Relaxed structures: R-3m Bi2Se3(0001) on R-3m KDyS2(0001)

2 cells of Bi2Se3(0001) on 2 of KDyS2(0001), with [1-210] along [11-20]; the film is strained by −3.1% and −3.1% in the plane and +3.1% along its normal. The learned potential PET-MAD placed the film on the substrate, for up to three pairs of terminations. DFT then relaxed up to 6 Å on each side of the interface, with the rest of the substrate held and the rest of the film rigid, and the same atoms of each slab alone.

The interface (12 Bi, 6 Dy, 6 K, 12 S and 18 Se atoms), relaxed in r2SCAN+rVV10:
54
Lattice="-2.0092 3.48 0 -6.0276 -3.48 0 0 0 64.8" pbc="T T F"
K -4.044 -0.016 6.874
S -2.017 -1.163 8.716
S -6.024 -1.156 8.752
Dy -4.04 -2.331 10.242
Dy -1.995 1.166 10.196
S -4.004 0.01 11.712
S -0.016 -0.008 11.713
K -6.028 -1.16 13.845
K -2.009 -1.16 13.845
S -4.018 -2.32 15.999
S -2.009 1.16 15.999
Dy -4.018 0 17.482
Dy 0 0 17.482
S -6.028 -1.16 18.964
S -2.009 -1.16 18.964
K -4.018 -2.32 21.119
K -2.009 1.16 21.119
S -4.028 -0.007 23.248
S -8.023 0.006 23.252
Dy -4.001 2.327 24.728
Dy -6.042 -1.171 24.768
S -6.018 1.162 26.212
S -2.014 1.155 26.189
K -3.999 0.006 28.121
Se -6.051 -1.195 30.674
Se -4.019 2.301 30.694
Bi -6.043 1.13 32.292
Bi -2.015 1.136 32.348
Se -4.032 -0.029 34.285
Se -2.024 3.451 34.273
Bi -6.043 -1.19 36.296
Bi -4.034 2.291 36.296
Se -6.042 1.131 37.92
Se -2.024 1.131 37.92
Se -4.038 -0.032 40.725
Se -2.029 3.449 40.725
Bi -6.047 -1.194 42.347
Bi -4.038 2.286 42.347
Se -6.044 1.129 44.339
Se -2.026 1.129 44.339
Bi -4.034 -0.03 46.333
Bi -2.025 3.45 46.333
Se -6.042 -1.189 47.957
Se -4.033 2.291 47.957
Se -6.047 1.128 50.762
Se -2.029 1.128 50.762
Bi -4.038 -0.034 52.384
Bi -2.029 3.446 52.384
Se -6.048 -1.194 54.356
Se -4.039 2.286 54.356
Bi -6.048 1.13 56.344
Bi -2.03 1.13 56.344
Se -4.039 -0.03 57.952
Se -2.03 3.45 57.952

The strained slab of R-3m Bi2Se3(0001) alone (12 Bi and 18 Se atoms), relaxed in r2SCAN+rVV10:
30
Lattice="-2.0092 3.48 0 -6.0276 -3.48 0 0 0 40.32" pbc="T T F"
Se -6.032 -1.187 6.549
Se -4.022 2.294 6.547
Bi -6.032 1.134 8.155
Bi -2.014 1.133 8.155
Se -4.02 -0.028 10.144
Se -2.009 3.451 10.143
Bi -6.03 -1.189 12.118
Bi -4.021 2.291 12.118
Se -6.029 1.132 13.742
Se -2.011 1.132 13.742
Se -4.025 -0.031 16.547
Se -2.016 3.449 16.547
Bi -6.034 -1.193 18.169
Bi -4.025 2.287 18.169
Se -6.031 1.129 20.16
Se -2.013 1.129 20.16
Bi -4.021 -0.029 22.154
Bi -2.012 3.451 22.154
Se -6.029 -1.188 23.779
Se -4.02 2.292 23.779
Se -6.035 1.129 26.583
Se -2.016 1.129 26.583
Bi -4.025 -0.033 28.205
Bi -2.016 3.447 28.205
Se -6.035 -1.193 30.178
Se -4.026 2.287 30.178
Bi -6.035 1.131 32.166
Bi -2.017 1.131 32.166
Se -4.026 -0.029 33.773
Se -2.017 3.451 33.773
